Relaxed surfaces of K5Ti4Hf3Te14 (P-3m1)

Miller indices refer to the conventional cell with roughly a = 4.1 Å, c = 55.0 Å. A slab's termination, or an adsorbate's site, needn't be the most stable one. Unless it was free, the lattice is the bulk crystal's, which may come from another functional.

A (0001) slab (3 Hf, 5 K, 14 Te and 4 Ti atoms, net moment 4.1 μB), relaxed in r2SCAN with the first 20 atoms held:
26
Lattice="4.1134 0 0 2.0393 3.5724 0 0 0 67.1335" pbc="T T F"
Te 4.073 2.365 14.795
Hf 2.018 1.172 16.446
Te 6.117 3.552 18.187
K 4.06 2.358 20.756
Te 2.006 1.165 23.198
Ti 6.103 3.543 24.793
Te 4.046 2.349 26.374
K 1.991 1.156 28.884
Te 6.089 3.536 31.393
Ti 4.032 2.341 32.979
Te 1.975 1.147 34.564
K 6.074 3.527 37.074
Te 4.019 2.334 39.584
Ti 1.962 1.139 41.17
Te 6.058 3.517 42.756
K 4.003 2.324 45.265
Te 1.949 1.132 47.775
Ti 6.045 3.51 49.356
Te 3.989 2.316 50.95
K 1.934 1.123 53.393
Te 4.06 2.357 7.781
Hf 6.113 3.549 9.466
Te 2.014 1.169 11.156
Te 6.03 3.501 55.963
Hf 3.976 2.309 57.702
Te 1.922 1.116 59.352
